Relaxed structures from a DFT study of these cases:
- bis(cyclopentadienyl)cobalt adsorbed on a full inhibitor layer of acetic acid (bound by AcOH + OH* → C2H3O2* + H2O; 3.4 per nm²) on amorphous SiO2 with 4.1 OH per nm²
- the reaction [C2H3O2]* + CoCp2 → C5H5* + [C2H3O2]Co(C5H5) (CoCp2 = bis(cyclopentadienyl)cobalt) at a full inhibitor layer of acetic acid (bound by AcOH + OH* → C2H3O2* + H2O; 3.4 per nm²) on amorphous SiO2 with 4.1 OH per nm²
- the reaction O-H* + CoCp2 → O-Co(C5H5)* + CpH (CoCp2 = bis(cyclopentadienyl)cobalt) at a full inhibitor layer of acetic acid (bound by AcOH + OH* → C2H3O2* + H2O; 3.4 per nm²) on amorphous SiO2 with 4.1 OH per nm²
- bis(cyclopentadienyl)cobalt adsorbed on a full inhibitor layer of acetic acid (bound by AcOH + OH* → C2H3O2* + H2O; 3.4 per nm²), less one molecule per cell, on amorphous SiO2 with 4.1 OH per nm²
- the reaction O-H* + CoCp2 → O-Co(C5H5)* + CpH (CoCp2 = bis(cyclopentadienyl)cobalt) at a full inhibitor layer of acetic acid (bound by AcOH + OH* → C2H3O2* + H2O; 3.4 per nm²), less one molecule per cell, on amorphous SiO2 with 4.1 OH per nm²
- the reaction [C2H3O2]* + CoCp2 → C5H5* + [C2H3O2]Co(C5H5) (CoCp2 = bis(cyclopentadienyl)cobalt) at a full inhibitor layer of acetic acid (bound by AcOH + OH* → C2H3O2* + H2O; 3.4 per nm²), less one molecule per cell, on amorphous SiO2 with 4.1 OH per nm²

They can include metastable forms and reference structures, such as a clean host or a free molecule. Learned potentials proposed many of the starting structures, and made any amorphous part.

A slab (C20CoH32O65Si29, net moment 1 μB), relaxed in r2SCAN+rVV10 with the first 34 atoms held:
147
Lattice="12.0481 0 0 -0.1842 12.0409 0 0 0 30" pbc="T T F"
H 6.495 8.504 6
H 1.397 2.37 6.221
H 5.891 4.253 6.189
H 11.44 11.547 6.235
O 0.269 11.591 6.618
O 0.771 2.226 6.933
O 8.161 3.645 7.092
H 10.633 4.226 7.212
Si 6.606 3.958 7.436
Si 6.571 8.685 7.449
Si 0.771 0.764 7.654
O 7.192 10.182 7.744
H 2.94 4.14 7.884
Si 9.444 3.98 8.027
O 5.941 2.668 8.148
O 7.549 7.546 8.092
O 5.076 8.57 8.086
O 2.237 0.405 8.21
O 6.488 5.182 8.481
O 9.145 0.083 8.704
O 11.695 0.874 8.784
O 9.067 5.368 8.81
O 3.884 10.753 8.875
O 9.703 2.679 8.951
Si 7.654 6.183 8.968
Si 7.948 10.878 9.001
Si 3.326 0.06 9.346
Si 10.2 1.178 9.301
Si 4.285 9.267 9.312
O 8.806 9.659 9.647
O 2.968 8.441 9.835
O 6.863 11.426 10.101
O 5.329 9.28 10.562
O 2.308 11.819 10.685
Si 3 4.299 9.329
O 2.998 5.893 9.472
O 4.473 1.164 9.662
Si 5.352 2.522 9.657
O 4.369 3.748 9.987
O 1.789 3.583 10.136
O 7.311 6.46 10.52
Si 2.846 7.024 10.585
O 6.54 2.659 10.764
O 10.34 1.105 10.907
Si 9.203 9.48 11.216
O 1.416 6.784 11.314
O 10.69 10.004 11.483
O 11.745 3.279 11.583
O 4.137 7.037 11.584
Si 1.318 3.314 11.667
O 9.008 7.97 11.739
Si 7.11 11.487 11.708
O 9.052 3.179 11.77
Si 10.464 2.368 11.929
Si 4.975 8.402 11.921
Si 7.601 2.471 11.965
Si 7.67 7.08 11.962
Si 2 0.294 12.132
O 7.902 0.889 12.055
O 8.2 10.384 12.093
O 1.976 1.924 12.21
O 0.31 11.827 12.322
O 6.411 7.959 12.524
O 1.76 4.568 12.621
O 5.88 11.262 12.74
Si 1.228 6.101 12.788
Si 11.434 10.607 12.785
O 4.003 9.25 12.891
O 7.978 5.926 13.038
O 2.753 11.61 13.234
O 0.26 9.361 13.321
O 10.738 1.812 13.419
O 11.762 6.077 13.396
O 7.059 2.858 13.451
O 1.972 7.217 13.721
O 10.364 11.228 13.863
Si 3.348 10.289 13.954
H 5.576 4.788 14.134
Si 1.162 8.491 14.346
Si 10.228 0.678 14.434
Si 5.885 11.373 14.376
Si 8.546 5.74 14.539
H 5.059 6.423 14.51
O 9.192 4.267 14.639
O 8.678 1.011 14.74
O 6.114 0.871 14.803
Si 7.337 1.914 14.751
O 9.707 6.853 14.842
C 5.201 5.428 14.937
Si 11.283 6.54 14.888
O 2.284 9.503 14.892
O 7.143 10.457 14.928
O 4.522 10.759 14.946
H 4.256 5.043 15.31
O 0.089 7.84 15.387
H 9.386 3.936 15.546
O 1.583 4.981 15.545
O 0.913 0.067 15.558
O 7.418 6.046 15.671
H 9.385 9.527 15.729
O 10.883 0.822 15.939
O 11.481 5.362 16.038
C 6.209 5.488 16.038
O 7.226 2.764 16.134
C 0.625 4.758 16.245
H 5.109 8.709 16.202
C 7.548 10.483 16.23
C 0.062 0.409 16.341
H 8.176 8.478 16.44
H 3.025 7.02 16.49
C 8.614 9.478 16.498
H 3.069 11.151 17.022
O 7.063 11.239 17.035
O 9.195 3.216 17.096
C 4.878 8.132 17.084
C 8.04 2.864 17.209
O 6.058 5.113 17.162
C 3.744 7.276 17.255
H 1.483 3.214 17.425
H 11.727 3.228 17.361
C 0.587 3.828 17.407
H 1.079 9.383 17.428
H 9.032 9.635 17.489
C 0.174 0.413 17.831
C 2.818 10.689 17.962
H 1.209 0.54 18.136
C 1.775 9.731 18.177
H 11.717 11.473 18.193
H 11.567 1.161 18.269
H 0.526 4.418 18.325
C 5.521 8.222 18.335
H 7.048 1.47 18.425
C 7.358 2.516 18.479
H 6.46 3.129 18.563
C 3.782 6.721 18.572
Co 3.548 8.819 18.577
H 6.365 8.851 18.574
H 3.081 6.012 18.984
C 3.525 10.809 19.175
H 8.021 2.679 19.323
C 4.846 7.341 19.255
H 4.417 11.397 19.333
C 1.754 9.371 19.563
H 1.079 8.671 20.029
C 2.873 9.985 20.164
H 5.119 7.187 20.288
H 3.191 9.866 21.189

A slab (C20CoH32O65Si29, net moment 1 μB), relaxed in r2SCAN+rVV10 with the first 34 atoms held:
147
Lattice="12.0481 0 0 -0.1842 12.0409 0 0 0 30" pbc="T T F"
H 6.495 8.504 6
H 1.397 2.37 6.221
H 5.891 4.253 6.189
H 11.44 11.547 6.235
O 0.269 11.591 6.618
O 0.771 2.226 6.933
O 8.161 3.645 7.092
H 10.633 4.226 7.212
Si 6.606 3.958 7.436
Si 6.571 8.685 7.449
Si 0.771 0.764 7.654
O 7.192 10.182 7.744
H 2.94 4.14 7.884
Si 9.444 3.98 8.027
O 5.941 2.668 8.148
O 7.549 7.546 8.092
O 5.076 8.57 8.086
O 2.237 0.405 8.21
O 6.488 5.182 8.481
O 9.145 0.083 8.704
O 11.695 0.874 8.784
O 9.067 5.368 8.81
O 3.884 10.753 8.875
O 9.703 2.679 8.951
Si 7.654 6.183 8.968
Si 7.948 10.878 9.001
Si 3.326 0.06 9.346
Si 10.2 1.178 9.301
Si 4.285 9.267 9.312
O 8.806 9.659 9.647
O 2.968 8.441 9.835
O 6.863 11.426 10.101
O 5.329 9.28 10.562
O 2.308 11.819 10.685
Si 3.005 4.296 9.329
O 3.001 5.891 9.474
O 4.471 1.164 9.66
Si 5.353 2.519 9.655
O 4.375 3.749 9.989
O 1.797 3.572 10.134
O 7.307 6.463 10.515
Si 2.842 7.025 10.584
O 6.547 2.643 10.753
O 10.338 1.107 10.908
Si 9.202 9.486 11.217
O 1.404 6.782 11.299
O 10.683 10.017 11.503
O 11.746 3.28 11.569
O 4.13 7.038 11.588
Si 1.32 3.308 11.664
O 9.015 7.972 11.733
Si 7.106 11.492 11.709
O 9.046 3.182 11.769
Si 10.462 2.376 11.923
Si 7.676 7.086 11.949
Si 4.975 8.402 11.924
Si 7.597 2.468 11.964
Si 2.003 0.284 12.139
O 7.911 0.887 12.071
O 8.183 10.375 12.09
O 1.975 1.918 12.215
O 0.308 11.829 12.339
O 6.412 7.948 12.518
O 1.755 4.57 12.611
O 5.868 11.282 12.734
Si 1.208 6.1 12.772
Si 11.409 10.631 12.813
O 4.008 9.254 12.89
O 7.993 5.919 13.009
O 2.748 11.596 13.247
O 10.738 1.842 13.422
O 7.023 2.875 13.431
O 11.745 6.058 13.389
O 0.212 9.385 13.386
O 1.94 7.222 13.704
H 5.35 5.27 13.861
O 10.311 11.279 13.851
Si 3.359 10.277 13.971
Si 10.202 0.727 14.444
Si 1.143 8.488 14.364
Si 5.898 11.377 14.372
Si 8.536 5.698 14.509
O 9.172 4.222 14.621
H 4.084 6.181 14.743
O 6.123 0.876 14.815
O 8.676 1.128 14.791
Si 7.299 1.973 14.761
C 5.027 5.649 14.834
Si 11.283 6.501 14.894
O 9.698 6.79 14.867
O 2.295 9.476 14.898
O 7.192 10.493 14.878
O 4.539 10.759 14.953
C 6.079 6.541 15.4
O 0.081 7.802 15.399
H 9.398 3.902 15.519
H 4.903 4.777 15.48
O 1.584 4.912 15.547
O 7.302 5.913 15.558
H 9.467 9.559 15.603
O 0.634 11.843 15.571
O 5.937 7.677 15.751
O 10.899 0.822 15.935
O 11.477 5.301 16.02
O 7.036 2.876 16.107
C 0.616 4.679 16.227
C 7.628 10.479 16.169
C 12.02 0.18 16.343
H 8.267 8.486 16.299
C 8.71 9.48 16.383
O 7.161 11.207 17.008
H 5.306 0.411 17.125
O 8.999 3.298 17.113
H 4.433 9.287 17.094
H 11.723 3.067 17.226
C 7.787 3.258 17.155
H 2.696 0.992 17.27
H 1.464 3.145 17.435
C 0.542 3.714 17.361
H 9.144 9.607 17.371
H 1.797 9.675 17.402
C 12.038 0.006 17.826
C 4.754 0.577 18.033
H 6.306 4.474 18.035
C 3.918 9.352 18.04
C 3.359 0.905 18.118
H 11.01 11.414 18.11
C 2.503 9.546 18.207
H 0.742 11.605 18.151
H 11.877 0.969 18.312
C 6.957 3.646 18.326
H 0.375 4.271 18.286
H 6.308 2.814 18.612
Co 3.612 11.116 19.069
H 7.593 3.944 19.154
C 5.297 0.546 19.346
C 4.51 9.202 19.322
C 3.02 0.986 19.483
H 5.561 9.06 19.522
H 6.315 0.295 19.599
C 2.242 9.619 19.587
H 2.041 1.173 19.899
H 1.286 9.8 20.056
C 4.212 0.715 20.245
C 3.496 9.451 20.28
H 4.268 0.684 21.323
H 3.625 9.478 21.352

A slab (C20CoH32O65Si29, net moment 1 μB), relaxed in r2SCAN+rVV10 with the first 34 atoms held:
147
Lattice="12.0481 0 0 -0.1842 12.0409 0 0 0 30" pbc="T T F"
H 6.495 8.504 6
H 1.397 2.37 6.221
H 5.891 4.253 6.189
H 11.44 11.547 6.235
O 0.269 11.591 6.618
O 0.771 2.226 6.933
O 8.161 3.645 7.092
H 10.633 4.226 7.212
Si 6.606 3.958 7.436
Si 6.571 8.685 7.449
Si 0.771 0.764 7.654
O 7.192 10.182 7.744
H 2.94 4.14 7.884
Si 9.444 3.98 8.027
O 5.941 2.668 8.148
O 7.549 7.546 8.092
O 5.076 8.57 8.086
O 2.237 0.405 8.21
O 6.488 5.182 8.481
O 9.145 0.083 8.704
O 11.695 0.874 8.784
O 9.067 5.368 8.81
O 3.884 10.753 8.875
O 9.703 2.679 8.951
Si 7.654 6.183 8.968
Si 7.948 10.878 9.001
Si 3.326 0.06 9.346
Si 10.2 1.178 9.301
Si 4.285 9.267 9.312
O 8.806 9.659 9.647
O 2.968 8.441 9.835
O 6.863 11.426 10.101
O 5.329 9.28 10.562
O 2.308 11.819 10.685
Si 3.003 4.303 9.329
O 3 5.897 9.478
O 4.469 1.165 9.662
Si 5.354 2.521 9.658
O 4.372 3.749 9.987
O 1.79 3.592 10.137
O 7.315 6.462 10.518
Si 2.843 7.028 10.591
O 6.537 2.643 10.768
O 10.348 1.112 10.906
Si 9.201 9.482 11.213
O 1.411 6.791 11.318
O 10.684 10.031 11.464
O 11.74 3.296 11.573
O 4.133 7.039 11.591
Si 1.313 3.329 11.666
O 9.02 7.971 11.737
Si 7.111 11.488 11.712
O 9.042 3.182 11.768
Si 10.46 2.382 11.92
Si 4.978 8.403 11.924
Si 7.598 2.46 11.974
Si 7.681 7.081 11.958
Si 2.008 0.308 12.127
O 7.926 0.882 12.054
O 8.191 10.373 12.092
O 1.975 1.937 12.205
O 0.317 11.849 12.344
O 6.415 7.95 12.518
O 1.75 4.581 12.626
Si 1.216 6.113 12.795
Si 11.421 10.627 12.768
O 5.889 11.283 12.756
O 3.993 9.268 12.868
O 7.997 5.919 13.023
O 2.753 11.638 13.248
O 0.251 9.382 13.299
O 10.743 1.832 13.411
O 11.754 6.087 13.415
O 7.042 2.841 13.452
O 1.957 7.237 13.724
H 5.416 5.206 13.846
O 10.361 11.259 13.848
Si 3.364 10.301 13.946
Si 1.15 8.52 14.335
Si 10.221 0.705 14.427
Si 5.916 11.349 14.402
Si 8.546 5.708 14.529
O 9.196 4.24 14.624
H 4.095 6.025 14.735
O 8.697 1.076 14.778
Si 7.327 1.944 14.788
C 5.071 5.558 14.821
O 6.154 0.842 14.868
Si 11.282 6.566 14.907
O 9.695 6.818 14.875
O 2.263 9.548 14.875
O 7.201 10.458 14.911
O 4.532 10.755 14.944
H 9.725 3.91 15.371
C 6.061 6.515 15.392
O 0.067 7.89 15.371
H 5.011 4.676 15.463
O 1.617 5.01 15.601
O 7.319 5.969 15.567
O 5.843 7.641 15.739
O 11.045 0.71 15.863
H 9.434 9.764 15.921
O 7.135 2.938 16.074
O 11.53 5.462 16.111
C 7.395 10.309 16.261
C 0.732 5.026 16.421
H 8.357 8.448 16.361
O 10.537 2.784 16.563
C 8.6 9.492 16.569
C 10.915 1.66 16.811
H 4.842 0.683 16.852
H 2.413 1.814 17.083
O 6.641 10.801 17.059
H 3.681 9.712 17.162
H 1.101 10.509 17.209
C 7.385 2.616 17.378
H 8.86 9.602 17.618
O 7.98 1.62 17.694
C 4.369 1.001 17.767
C 3.096 1.602 17.892
C 0.861 4.638 17.853
H 1.78 4.079 18.011
H 7.187 4.64 17.989
C 3.089 9.924 18.039
H 0.287 0.807 18.145
C 1.732 10.332 18.066
C 11.301 1.161 18.159
H 5.747 3.651 18.22
H -0.016 4.077 18.169
C 6.837 3.654 18.298
H 10.666 0.307 18.403
H 0.894 5.559 18.442
H 11.17 1.939 18.905
Co 3.024 11.784 18.926
C 4.946 0.87 19.082
H 5.918 0.447 19.283
C 2.835 1.734 19.292
H 7.127 3.437 19.322
C 3.56 9.818 19.396
C 1.41 10.604 19.426
H 1.927 2.116 19.737
H 4.561 9.532 19.684
H 0.463 10.976 19.793
C 4.015 1.361 20.018
C 2.521 10.216 20.253
H 4.125 1.371 21.091
H 2.564 10.292 21.328

A slab (C10H22O65Si29), relaxed in r2SCAN+rVV10 with the first 34 atoms held:
126
Lattice="12.0481 0 0 -0.1842 12.0409 0 0 0 27.5" pbc="T T F"
H 6.495 8.504 6
H 1.397 2.37 6.221
H 5.891 4.253 6.189
H 11.44 11.547 6.235
O 0.269 11.591 6.618
O 0.771 2.226 6.933
O 8.161 3.645 7.092
H 10.633 4.226 7.212
Si 6.606 3.958 7.436
Si 6.571 8.685 7.449
Si 0.771 0.764 7.654
O 7.192 10.182 7.743
H 2.94 4.14 7.884
Si 9.444 3.98 8.027
O 5.941 2.668 8.148
O 7.549 7.546 8.092
O 5.076 8.57 8.086
O 2.237 0.405 8.21
O 6.488 5.182 8.481
O 9.145 0.083 8.704
O 11.695 0.874 8.784
O 9.067 5.368 8.81
O 3.884 10.753 8.875
O 9.703 2.679 8.951
Si 7.654 6.183 8.968
Si 7.948 10.878 9
Si 3.326 0.06 9.347
Si 10.2 1.178 9.301
Si 4.285 9.267 9.312
O 8.806 9.659 9.647
O 2.968 8.441 9.835
O 6.863 11.426 10.101
O 5.329 9.28 10.562
O 2.308 11.819 10.685
Si 3.004 4.296 9.329
O 2.999 5.89 9.476
O 4.472 1.164 9.659
Si 5.353 2.519 9.656
O 4.375 3.749 9.989
O 1.797 3.572 10.135
O 7.306 6.461 10.516
Si 2.843 7.025 10.584
O 6.543 2.644 10.761
O 10.338 1.104 10.908
Si 9.2 9.481 11.215
O 1.407 6.787 11.303
O 10.685 10.003 11.487
O 11.747 3.279 11.574
O 4.132 7.039 11.587
Si 1.321 3.307 11.665
O 9.013 7.968 11.733
Si 7.104 11.488 11.712
O 9.05 3.179 11.761
Si 10.464 2.372 11.923
Si 7.674 7.084 11.949
Si 4.974 8.403 11.927
Si 7.603 2.467 11.964
Si 2.001 0.285 12.136
O 7.907 0.884 12.077
O 8.188 10.375 12.091
O 1.974 1.918 12.216
O 0.306 11.82 12.303
O 6.412 7.947 12.521
O 1.756 4.573 12.61
O 5.872 11.273 12.743
Si 1.214 6.102 12.775
Si 11.417 10.621 12.787
O 4.009 9.243 12.907
O 7.994 5.919 13.011
O 2.755 11.586 13.225
O 10.733 1.834 13.422
O 7.056 2.876 13.442
O 11.749 6.066 13.389
O 0.221 9.379 13.368
O 1.947 7.224 13.71
H 5.417 5.306 13.786
O 10.335 11.261 13.844
Si 3.356 10.281 13.973
Si 10.223 0.707 14.442
Si 1.145 8.491 14.359
Si 5.886 11.383 14.384
Si 8.545 5.695 14.508
O 9.204 4.228 14.607
H 4.11 6.121 14.699
O 6.126 0.888 14.804
O 8.699 1.095 14.81
Si 7.327 1.953 14.757
C 5.066 5.61 14.774
Si 11.282 6.51 14.891
O 9.698 6.798 14.87
O 2.273 9.5 14.905
O 7.171 10.498 14.913
O 4.524 10.773 14.96
O 0.98 0.29 15.233
H 4.955 4.693 15.357
C 6.078 6.489 15.429
O 0.081 7.81 15.396
H 9.432 3.9 15.502
O 1.585 4.907 15.51
O 7.32 5.892 15.567
H 9.416 9.574 15.699
O 10.95 0.761 15.931
O 5.889 7.585 15.869
O 11.486 5.304 16.013
C 0.182 0.363 16.133
O 7.113 2.846 16.122
C 0.613 4.654 16.178
C 7.576 10.522 16.216
H 8.204 8.531 16.424
C 8.652 9.526 16.476
O 7.09 11.273 17.022
O 9.104 3.234 17.086
H 1.428 3.006 17.241
H 11.676 3.041 17.152
C 7.9 3.114 17.174
C 0.538 3.63 17.261
H 9.078 9.689 17.463
C 0.451 0.011 17.558
H 1.337 11.966 17.724
H 11.842 11.087 17.762
H -0.003 0.737 18.23
H 0.468 4.143 18.224
H 6.394 4.084 18.29
C 7.119 3.279 18.432
H 6.555 2.366 18.625
H 7.779 3.51 19.261

A slab (C20CoH32O65Si29, net moment 1 μB), relaxed in r2SCAN+rVV10 with the first 34 atoms held:
147
Lattice="12.0481 0 0 -0.1842 12.0409 0 0 0 30" pbc="T T F"
H 6.495 8.504 6
H 1.397 2.37 6.221
H 5.891 4.253 6.189
H 11.44 11.547 6.235
O 0.269 11.591 6.618
O 0.771 2.226 6.933
O 8.161 3.645 7.092
H 10.633 4.226 7.212
Si 6.606 3.958 7.436
Si 6.571 8.685 7.449
Si 0.771 0.764 7.654
O 7.192 10.182 7.744
H 2.94 4.14 7.884
Si 9.444 3.98 8.027
O 5.941 2.668 8.148
O 7.549 7.546 8.092
O 5.076 8.57 8.086
O 2.237 0.405 8.21
O 6.488 5.182 8.481
O 9.145 0.083 8.704
O 11.695 0.874 8.784
O 9.067 5.368 8.81
O 3.884 10.753 8.875
O 9.703 2.679 8.951
Si 7.654 6.183 8.968
Si 7.948 10.878 9.001
Si 3.326 0.06 9.346
Si 10.2 1.178 9.301
Si 4.285 9.267 9.312
O 8.806 9.659 9.647
O 2.968 8.441 9.835
O 6.863 11.426 10.101
O 5.329 9.28 10.562
O 2.308 11.819 10.685
Si 3.01 4.306 9.321
O 3.051 5.901 9.433
O 4.471 1.161 9.655
Si 5.347 2.517 9.652
O 4.366 3.741 9.992
O 1.788 3.618 10.132
O 7.358 6.413 10.546
Si 2.854 7.015 10.555
O 6.523 2.637 10.766
O 10.314 1.105 10.915
O 1.393 6.753 11.21
Si 9.208 9.477 11.217
O 11.735 3.272 11.546
O 10.681 10.034 11.511
O 4.129 7.029 11.574
O 9.02 3.198 11.7
Si 1.307 3.33 11.655
O 9.015 7.968 11.747
Si 7.107 11.474 11.705
Si 10.431 2.401 11.896
Si 4.967 8.403 11.916
Si 7.584 2.483 11.968
Si 7.692 7.053 11.994
Si 1.988 0.302 12.131
O 7.843 0.89 12.129
O 8.223 10.399 12.086
O 1.98 1.942 12.195
O 0.281 11.873 12.318
O 6.411 7.948 12.488
O 1.697 4.603 12.612
Si 1.163 6.151 12.708
O 5.865 11.109 12.671
Si 11.344 10.716 12.821
O 3.97 9.223 12.887
O 7.994 5.965 13.159
O 2.731 11.59 13.223
O 11.682 6.147 13.286
O 10.613 1.97 13.442
O 7.099 2.969 13.443
O 0.094 9.491 13.503
O 1.874 7.33 13.585
H 5.241 6.032 13.653
O 10.248 11.42 13.834
Si 3.336 10.268 13.956
H 4.662 3.036 14.275
Si 5.889 11.287 14.3
Si 1.091 8.538 14.354
O 6.108 0.818 14.516
Si 10.122 0.848 14.479
Si 7.165 1.992 14.747
C 5.184 6.036 14.741
Si 8.246 6.158 14.779
Si 11.258 6.527 14.818
O 9.71 6.885 14.917
O 2.238 9.527 14.895
O 7.219 10.512 14.888
O 4.52 10.755 14.922
O 8.626 1.288 14.951
H 4.136 6.005 15.034
O 0.957 0.703 15.136
H 3.584 1.906 15.123
H 5.715 5.147 15.087
C 4.197 2.803 15.229
O 7.177 7.349 15.228
C 5.827 7.272 15.303
O 1.703 5.137 15.378
O 0.099 7.769 15.395
H 3.531 3.623 15.504
O 8.16 4.917 15.75
O 11.552 5.208 15.791
O 5.218 8.168 15.828
H 9.583 10.096 15.849
O 10.915 0.874 15.938
C 0.751 4.728 15.998
C 0.196 0.618 16.066
O 6.516 2.714 16.07
C 7.557 10.65 16.203
C 5.168 2.579 16.353
H 8.566 8.811 16.439
H 9.036 2.951 16.636
C 8.781 9.873 16.554
H 1.714 3.088 16.946
O 6.922 11.346 16.953
H 11.962 3.084 17.072
C 0.817 3.69 17.067
H 5.153 5.697 17.31
C 0.57 0.22 17.456
O 4.821 2.349 17.477
H 10.369 5.01 17.532
H 1.65 0.239 17.573
H 9.08 10.098 17.574
H 0.022 11.244 17.628
C 9.099 3.212 17.678
Co 7.898 4.863 17.666
H 6.962 7.63 17.713
H 0.868 4.196 18.035
C 5.956 5.661 18.029
H 0.082 0.865 18.187
C 9.862 4.289 18.152
C 6.918 6.699 18.254
H 9.466 1.228 18.394
C 9.021 2.166 18.757
C 6.212 4.602 18.929
H 7.997 1.895 19.042
H 5.679 3.668 18.985
C 7.79 6.274 19.267
C 10.263 3.988 19.526
C 7.372 4.955 19.656
H 8.636 6.815 19.659
C 9.807 2.772 19.879
H 10.839 4.655 20.155
H 7.861 4.339 20.392
H 9.935 2.303 20.846

A slab (C15CoH26O65Si29, net moment 1 μB), relaxed in r2SCAN+rVV10 with the first 34 atoms held:
136
Lattice="12.0481 0 0 -0.1842 12.0409 0 0 0 30" pbc="T T F"
H 6.495 8.504 6
H 1.397 2.37 6.221
H 5.891 4.253 6.189
H 11.44 11.547 6.235
O 0.269 11.591 6.618
O 0.771 2.226 6.933
O 8.161 3.645 7.092
H 10.633 4.226 7.212
Si 6.606 3.958 7.436
Si 6.571 8.685 7.449
Si 0.771 0.764 7.654
O 7.192 10.182 7.744
H 2.94 4.14 7.884
Si 9.444 3.98 8.027
O 5.941 2.668 8.148
O 7.549 7.546 8.092
O 5.076 8.57 8.086
O 2.237 0.405 8.21
O 6.488 5.182 8.481
O 9.145 0.083 8.704
O 11.695 0.874 8.784
O 9.067 5.368 8.81
O 3.884 10.753 8.875
O 9.703 2.679 8.951
Si 7.654 6.183 8.968
Si 7.948 10.878 9.001
Si 3.326 0.06 9.346
Si 10.2 1.178 9.301
Si 4.285 9.267 9.312
O 8.806 9.659 9.647
O 2.968 8.441 9.835
O 6.863 11.426 10.101
O 5.329 9.28 10.562
O 2.308 11.819 10.685
Si 3.021 4.301 9.324
O 3.045 5.896 9.449
Si 5.351 2.512 9.647
O 4.47 1.161 9.656
O 4.381 3.742 9.996
O 1.805 3.593 10.129
O 7.328 6.442 10.527
Si 2.853 7.018 10.565
O 6.559 2.616 10.722
O 10.334 1.117 10.913
O 1.397 6.754 11.236
Si 9.194 9.481 11.222
O 11.752 3.291 11.54
O 10.659 10.044 11.537
O 4.124 7.036 11.587
O 9.036 3.198 11.736
Si 1.325 3.32 11.654
O 9.015 7.966 11.736
Si 7.102 11.486 11.709
Si 10.458 2.407 11.901
Si 7.598 2.468 11.939
Si 4.975 8.4 11.926
Si 7.685 7.062 11.972
Si 1.99 0.289 12.135
O 7.898 0.885 12.106
O 8.178 10.371 12.092
O 1.98 1.928 12.204
O 0.288 11.851 12.328
O 6.411 7.936 12.516
O 1.753 4.586 12.605
Si 1.192 6.12 12.725
O 5.855 11.224 12.704
Si 11.344 10.707 12.844
O 4.004 9.234 12.907
O 8.007 5.927 13.067
O 2.736 11.581 13.225
O 11.73 6.054 13.339
O 10.689 1.96 13.434
O 7 2.927 13.374
O 0.094 9.469 13.513
O 1.887 7.297 13.619
O 10.261 11.424 13.862
Si 3.35 10.273 13.97
H 5.603 5.353 14.13
Si 5.901 11.344 14.342
H 4.62 2.86 14.373
Si 1.092 8.517 14.367
Si 10.165 0.87 14.487
H 4.154 6.352 14.481
O 6.176 0.856 14.682
Si 7.23 2.066 14.734
Si 8.341 5.879 14.665
O 8.675 1.351 14.927
C 5.094 5.967 14.873
Si 11.298 6.443 14.866
O 9.729 6.709 14.927
O 2.25 9.509 14.895
O 7.211 10.501 14.875
O 4.52 10.798 14.939
O 0.99 0.612 15.187
O 8.406 4.407 15.239
H 3.769 1.693 15.398
C 4.218 2.688 15.367
O 7.271 6.888 15.426
C 5.933 7.095 15.39
O 0.094 7.737 15.4
O 1.73 4.994 15.481
H 3.435 3.419 15.572
H 4.851 5.339 15.734
O 5.482 8.119 15.828
H 9.524 9.863 15.796
O 11.589 5.185 15.912
O 10.946 0.889 15.951
C 0.204 0.551 16.099
O 6.6 2.874 16.066
C 0.766 4.666 16.13
C 7.551 10.557 16.199
H 8.409 8.649 16.383
C 5.231 2.793 16.462
C 8.719 9.687 16.511
Co 7.922 4.017 17.016
O 6.949 11.252 16.976
H 1.679 3.092 17.245
H 11.926 3.061 17.203
C 0.768 3.686 17.257
C 0.522 0.088 17.482
H 9.049 9.864 17.531
H 1.598 0.052 17.627
O 4.98 2.886 17.62
H -0.072 11.123 17.605
H 10.27 5.207 17.845
H 0.042 0.72 18.228
H 0.719 4.24 18.198
C 9.351 4.797 18.232
H 7.98 6.576 18.197
C 8.128 5.529 18.417
H 9.846 2.634 18.579
C 9.131 3.442 18.616
C 7.76 3.324 18.942
C 7.145 4.622 18.853
H 6.105 4.834 19.036
H 7.24 2.408 19.176
